Relaxed crystal structures

Ca2NiMnO6 (R3), relaxed in r2SCAN+U:
{"group": "R3", "cell": {"a": 5.129, "c": 14.963}, "sites": [["Ca", "3a", 0, 0, 0.36], ["Ca", "3a", 0, 0, 0.6275], ["Mn", "3a", 0, 0, 0.1559], ["Ni", "3a", 0, 0, 0.8303], ["O", "9b", 0.3246, 0.0537, 0.2308], ["O", "9b", 0.6806, 0.9503, 0.756]]}

CaMn2O5 (Cmcm), relaxed in r2SCAN+U:
{"group": "Cmcm", "cell": {"a": 2.885, "b": 10.139, "c": 11.579}, "sites": [["Ca", "4c", 0, 0.5476, 0.25], ["Mn", "8f", 0, 0.2979, 0.1013], ["O", "4c", 0, 0.226, 0.25], ["O", "8f", 0, 0.3224, 0.564], ["O", "8f", 0, 0.0856, 0.6299]]}

CaMn(BO3)2 (R-3), relaxed in r2SCAN+U:
{"group": "R-3", "cell": {"a": 4.718, "c": 15.632}, "sites": [["Ca", "3a", 0, 0, 0], ["Mn", "3b", 0, 0, 0.5], ["B", "6c", 0, 0, 0.2333], ["O", "18f", 0.2662, -0.0445, 0.2378]]}

CaNiMnO5 (P-1), relaxed in r2SCAN+U:
{"group": "P-1", "cell": {"a": 4.825, "b": 7.587, "c": 6.369, "alpha": 68.14, "beta": 106.98, "gamma": 71.48}, "sites": [["Ca", "2i", 0.2565, 0.8006, 0.4478], ["Mn", "2i", 0.3998, 0.1952, -0.0012], ["Ni", "2i", 0.8028, 0.4, 0.0079], ["O", "2i", 0.5121, 0.9096, 0.2094], ["O", "2i", 0.8265, 0.1433, 0.2078], ["O", "2i", 0.0526, 0.6929, 0.1841], ["O", "2i", 0.2444, 0.3209, 0.1882], ["O", "2i", 0.6346, 0.5194, 0.1874]]}

Ca2Ni3Mn2O12 (C2/m), relaxed in r2SCAN+U:
{"group": "C2/m", "cell": {"a": 10.568, "b": 8.552, "c": 4.805, "beta": 96.07}, "sites": [["Ca", "4i", 0.2232, 0, 0.0751], ["Mn", "4h", 0, 0.1627, 0.5], ["Ni", "4g", 0, 0.3356, 0], ["Ni", "2d", 0, 0.5, 0.5], ["O", "4i", 0.1043, 0, 0.6372], ["O", "8j", 0.0949, 0.1896, 0.1977], ["O", "8j", 0.0945, 0.3412, 0.6947], ["O", "4i", 0.0923, 0.5, 0.1915]]}

Ca2Ni3Mn2O12 (P-1), relaxed in r2SCAN+U:
{"group": "P-1", "cell": {"a": 4.822, "b": 8.53, "c": 6.398, "alpha": 60.9, "beta": 106.25, "gamma": 90.09}, "sites": [["Ca", "2i", 0.1512, 0.8277, 0.4452], ["Mn", "2i", 0.5005, 0.1612, 0.0047], ["Ni", "2i", 0.0024, 0.3331, 0.009], ["Ni", "1e", 0.5, 0.5, 0], ["O", "2i", 0.464, 0.9209, 0.2085], ["O", "2i", 0.8982, 0.1186, 0.2123], ["O", "2i", 0.8905, 0.7511, 0.1722], ["O", "2i", 0.4046, 0.2708, 0.1922], ["O", "2i", 0.3919, 0.5993, 0.1755], ["O", "2i", 0.8956, 0.4367, 0.1832]]}

Ca2Ni3Mn2O12 (P-1), relaxed in r2SCAN+U:
{"group": "P-1", "cell": {"a": 7.443, "b": 5.663, "c": 6.212, "alpha": 63.95, "beta": 102.41, "gamma": 79.1}, "sites": [["Ca", "2i", 0.1263, 0.7431, 0.4548], ["Ni", "1c", 0, 0.5, 0], ["Mn", "2i", 0.3308, 0.158, 0.0083], ["Ni", "2i", 0.3324, 0.6639, 0.0052], ["O", "2i", 0.3002, 0.827, 0.1979], ["O", "2i", 0.9266, 0.1966, 0.1938], ["O", "2i", 0.9261, 0.6434, 0.2003], ["O", "2i", 0.2657, 0.3444, 0.1894], ["O", "2i", 0.6112, 0.0149, 0.1838], ["O", "2i", 0.6009, 0.5109, 0.1784]]}

CaCoMnO5 (P-1), relaxed in r2SCAN+U:
{"group": "P-1", "cell": {"a": 4.873, "b": 7.541, "c": 6.363, "alpha": 68.19, "beta": 106.79, "gamma": 71.26}, "sites": [["Ca", "2i", 0.2618, 0.7986, 0.4529], ["Mn", "2i", 0.3994, 0.1964, 0.9986], ["Co", "2i", 0.805, 0.3958, 0.0065], ["O", "2i", 0.5038, 0.9103, 0.2065], ["O", "2i", 0.8248, 0.1423, 0.208], ["O", "2i", 0.0533, 0.692, 0.1839], ["O", "2i", 0.248, 0.3195, 0.1878], ["O", "2i", 0.6385, 0.5191, 0.1878]]}

CaCoMnO5 (P-1), relaxed in PBE+U:
{"group": "P-1", "cell": {"a": 4.939, "b": 7.65, "c": 6.415, "alpha": 68.01, "beta": 106.73, "gamma": 71.29}, "sites": [["Ca", "2i", 0.2595, 0.8006, 0.4503], ["Mn", "2i", 0.3994, 0.1973, 0.9988], ["Co", "2i", 0.8052, 0.3955, 0.0067], ["O", "2i", 0.5031, 0.91, 0.2073], ["O", "2i", 0.8245, 0.1422, 0.2103], ["O", "2i", 0.0533, 0.6923, 0.1837], ["O", "2i", 0.2478, 0.3202, 0.1882], ["O", "2i", 0.6377, 0.5183, 0.1881]]}
